Relaxed structures: P-6m2 MoP(10-10) on P21/c LaVO4(010)

9 cells of MoP(10-10) on 2 of LaVO4(010), with [1-21-6] along [101]; the film is strained by +1.3% and −2.9% in the plane and +0.9% along its normal. The learned potential PET-MAD placed the film on the substrate, for up to three pairs of terminations. DFT then relaxed up to 6 Å on each side of the interface, with the rest of the substrate held and the rest of the film rigid, and the same atoms of each slab alone.

The interface (20 La, 45 Mo, 80 O, 45 P and 20 V atoms), relaxed in r2SCAN+rVV10:
210
Lattice="-1.8126 6.7786 0 -13.4141 0 0 0 0 44.8" pbc="T T F"
O -8.96 5.15 6.595
O -2.253 5.15 6.595
O -13.193 6.565 7.159
O -6.486 6.565 7.159
V -14.326 5.399 7.618
V -7.619 5.399 7.618
La -11.027 5.332 7.731
La -4.32 5.332 7.731
O -10.961 2.802 7.823
O -4.254 2.802 7.823
O -13.271 4.057 7.887
O -6.564 4.057 7.887
O -8.752 0.905 8.228
O -2.045 0.905 8.228
V -9.87 2.06 8.881
V -3.163 2.06 8.881
La -13.198 1.865 8.981
La -6.491 1.865 8.981
O -8.352 6.028 9.056
O -1.645 6.028 9.056
O -8.78 3.218 9.451
O -2.073 3.218 9.451
O -10.944 1.496 10.111
O -4.237 1.496 10.111
O -10.985 5.22 10.122
O -4.278 5.22 10.122
O -13.129 3.504 10.844
O -6.421 3.504 10.844
O -13.587 0.804 11.249
O -6.88 0.804 11.249
La -8.723 4.907 11.231
La -2.016 4.907 11.231
V -12.113 4.756 11.338
V -5.406 4.756 11.338
O -13.226 5.952 11.78
O -6.519 5.952 11.78
O -8.937 2.595 12.141
O -2.23 2.595 12.141
V -7.841 1.352 12.549
V -1.134 1.352 12.549
La -11.159 1.513 12.61
La -4.452 1.513 12.61
O -11.15 4.159 12.619
O -4.442 4.159 12.619
O -8.919 0.11 12.975
O -2.212 0.11 12.975
O -8.546 5.045 13.729
O -1.839 5.045 13.729
O -13.388 1.734 13.765
O -6.681 1.734 13.765
O -13.014 6.669 14.519
O -6.307 6.669 14.519
O -10.784 2.619 14.875
O -4.077 2.619 14.875
La -10.775 5.266 14.883
La -4.068 5.266 14.883
V -14.092 5.427 14.945
V -7.385 5.427 14.945
O -12.997 4.183 15.353
O -6.29 4.183 15.353
O -8.737 0.794 15.77
O -2.03 0.794 15.77
La -13.222 1.877 16.239
La -6.515 1.877 16.239
V -9.832 2.037 16.178
V -3.126 2.037 16.178
O -8.337 6.009 16.248
O -1.63 6.009 16.248
O -8.755 3.279 16.604
O -2.048 3.279 16.604
O -10.993 1.656 17.394
O -4.286 1.656 17.394
O -10.941 5.123 17.358
O -4.234 5.123 17.358
O -13.179 3.499 18.148
O -6.472 3.499 18.148
O -13.597 0.77 18.504
O -6.89 0.77 18.504
La -8.711 4.902 18.512
La -2.004 4.902 18.512
V -12.101 4.741 18.574
V -5.394 4.741 18.574
O -13.176 6.004 18.91
O -6.492 5.988 18.921
O -9.032 2.553 19.336
O -2.306 2.554 19.328
V -7.885 1.371 19.764
V -1.174 1.366 19.766
La -4.521 1.501 19.811
La -11.226 1.53 19.88
O -11.193 4.191 19.933
O -4.457 4.199 19.894
O -2.166 0.088 20.241
O -8.847 0.1 20.307
O -6.758 1.89 20.946
O -13.467 1.857 20.974
O -8.479 4.902 20.988
O -1.772 4.911 20.958
O -13.037 6.629 21.6
O -6.335 6.617 21.63
O -4.31 2.605 22.053
La -4.029 5.295 22.147
La -10.761 5.281 22.215
V -14.147 5.506 22.202
V -7.427 5.474 22.226
O -11.119 2.584 22.423
O -13.013 4.395 22.9
O -6.273 4.354 22.907
O -2.261 0.866 22.991
O -8.999 0.874 23.171
O -8.527 6.295 23.228
O -1.867 6.274 23.199
La -6.794 2.023 23.335
V -3.269 2.169 23.309
La -13.404 2.035 23.405
O -8.907 3.437 23.503
O -2.249 3.46 23.481
V -10.003 2.164 23.665
O -11.403 0.913 24.535
O -4.516 1.988 24.643
P -10.76 3.518 25.968
P -11.426 0.629 26.116
P -1.209 1.322 26.128
P -13.93 4.319 26.081
P -3.71 5.088 26.052
P -6.885 5.841 26.135
P -10.061 6.613 26.124
P -7.549 2.85 26.175
P -4.399 2.051 26.286
Mo -9.475 1.719 27.148
Mo -11.997 5.469 27.113
Mo -1.765 6.203 27.135
Mo -3.131 0.16 27.187
Mo -6.35 0.931 27.214
Mo -12.695 2.483 27.165
Mo -2.442 3.216 27.175
Mo -5.623 3.976 27.206
Mo -8.828 4.724 27.158
P -9.851 0.189 28.991
P -13.025 0.944 29.005
P -2.788 1.7 29.029
P -5.984 2.452 29.05
P -9.175 3.217 29.014
P -12.341 3.972 29.001
P -2.104 4.724 29.01
P -5.29 5.467 29.043
P -8.482 6.204 29.035
Mo -11.098 2.079 29.948
Mo -13.586 5.844 29.943
Mo -4.728 0.568 29.96
Mo -7.922 1.325 29.96
Mo -0.86 2.832 29.959
Mo -4.039 3.585 29.955
Mo -7.235 4.337 29.96
Mo -10.419 5.094 29.955
Mo -3.354 6.597 29.958
P -11.437 0.572 31.833
P -1.206 1.325 31.833
P -4.388 2.078 31.833
P -7.57 2.831 31.833
P -10.752 3.584 31.833
P -13.935 4.337 31.833
P -3.703 5.091 31.833
P -6.885 5.844 31.833
P -10.068 6.597 31.833
Mo -3.14 0.197 32.771
Mo -6.322 0.95 32.771
Mo -9.504 1.703 32.771
Mo -12.687 2.456 32.771
Mo -2.455 3.209 32.771
Mo -5.637 3.963 32.771
Mo -8.82 4.716 32.771
Mo -12.002 5.469 32.771
Mo -1.77 6.222 32.771
P -9.846 0.197 34.651
P -13.028 0.95 34.651
P -2.796 1.703 34.651
P -5.978 2.457 34.651
P -9.161 3.21 34.651
P -12.343 3.963 34.651
P -2.111 4.716 34.651
P -5.293 5.469 34.651
P -8.476 6.223 34.651
Mo -4.729 0.575 35.587
Mo -7.911 1.329 35.587
Mo -11.094 2.082 35.587
Mo -0.862 2.835 35.587
Mo -4.044 3.588 35.587
Mo -7.227 4.341 35.587
Mo -10.409 5.095 35.587
Mo -13.591 5.848 35.587
Mo -3.359 6.601 35.587
P -11.437 0.576 37.498
P -1.205 1.329 37.498
P -4.387 2.083 37.498
P -7.57 2.836 37.498
P -10.752 3.589 37.498
P -13.934 4.342 37.498
P -3.702 5.095 37.498
P -6.885 5.848 37.498
P -10.067 6.602 37.498
Mo -3.139 0.201 38.22
Mo -6.321 0.954 38.22
Mo -9.503 1.708 38.22
Mo -12.685 2.461 38.22
Mo -2.454 3.214 38.22
Mo -5.636 3.967 38.22
Mo -8.818 4.72 38.22
Mo -12.001 5.473 38.22
Mo -1.769 6.227 38.22

The strained slab of P-6m2 MoP(10-10) alone (45 Mo and 45 P atoms), relaxed in r2SCAN+rVV10:
90
Lattice="-1.8126 6.7786 0 -13.4141 0 0 0 0 25.6" pbc="T T F"
P -11.454 0.534 6.73
P -1.222 1.287 6.73
P -4.404 2.04 6.73
P -7.587 2.793 6.73
P -10.769 3.546 6.73
P -13.951 4.3 6.73
P -3.72 5.053 6.73
P -6.902 5.806 6.73
P -10.084 6.559 6.73
Mo -3.156 0.157 7.77
Mo -6.338 0.91 7.77
Mo -9.52 1.663 7.77
Mo -12.703 2.416 7.77
Mo -2.471 3.17 7.77
Mo -5.653 3.923 7.77
Mo -8.835 4.676 7.77
Mo -12.018 5.429 7.77
Mo -1.786 6.182 7.77
P -9.863 0.157 9.614
P -13.045 0.91 9.614
P -2.813 1.663 9.614
P -5.995 2.416 9.614
P -9.178 3.17 9.614
P -12.36 3.923 9.614
P -2.128 4.676 9.614
P -5.311 5.429 9.614
P -8.493 6.182 9.614
Mo -4.747 0.533 10.545
Mo -7.929 1.287 10.545
Mo -11.111 2.04 10.545
Mo -0.879 2.793 10.545
Mo -4.062 3.546 10.545
Mo -7.244 4.299 10.545
Mo -10.426 5.053 10.545
Mo -13.609 5.806 10.545
Mo -3.377 6.559 10.545
P -11.453 0.533 12.424
P -1.222 1.286 12.424
P -4.404 2.039 12.424
P -7.586 2.793 12.424
P -10.769 3.546 12.424
P -13.951 4.299 12.424
P -3.719 5.052 12.424
P -6.901 5.805 12.424
P -10.084 6.559 12.424
Mo -3.156 0.158 13.363
Mo -6.338 0.911 13.363
Mo -9.521 1.665 13.363
Mo -12.703 2.418 13.363
Mo -2.471 3.171 13.363
Mo -5.653 3.924 13.363
Mo -8.836 4.677 13.363
Mo -12.018 5.431 13.363
Mo -1.786 6.184 13.363
P -9.862 0.159 15.242
P -13.044 0.912 15.242
P -2.812 1.665 15.242
P -5.995 2.418 15.242
P -9.177 3.171 15.242
P -12.359 3.925 15.242
P -2.127 4.678 15.242
P -5.31 5.431 15.242
P -8.492 6.184 15.242
Mo -4.745 0.537 16.178
Mo -7.927 1.29 16.178
Mo -11.11 2.043 16.178
Mo -0.878 2.797 16.178
Mo -4.06 3.55 16.178
Mo -7.243 4.303 16.178
Mo -10.425 5.056 16.178
Mo -13.607 5.809 16.178
Mo -3.375 6.562 16.178
P -11.453 0.538 18.09
P -1.221 1.291 18.09
P -4.403 2.044 18.09
P -7.586 2.797 18.09
P -10.768 3.55 18.09
P -13.95 4.304 18.09
P -3.719 5.057 18.09
P -6.901 5.81 18.09
P -10.083 6.563 18.09
Mo -3.155 0.163 18.811
Mo -6.337 0.916 18.811
Mo -9.519 1.669 18.811
Mo -12.701 2.422 18.811
Mo -2.47 3.176 18.811
Mo -5.652 3.929 18.811
Mo -8.834 4.682 18.811
Mo -12.017 5.435 18.811
Mo -1.785 6.188 18.811
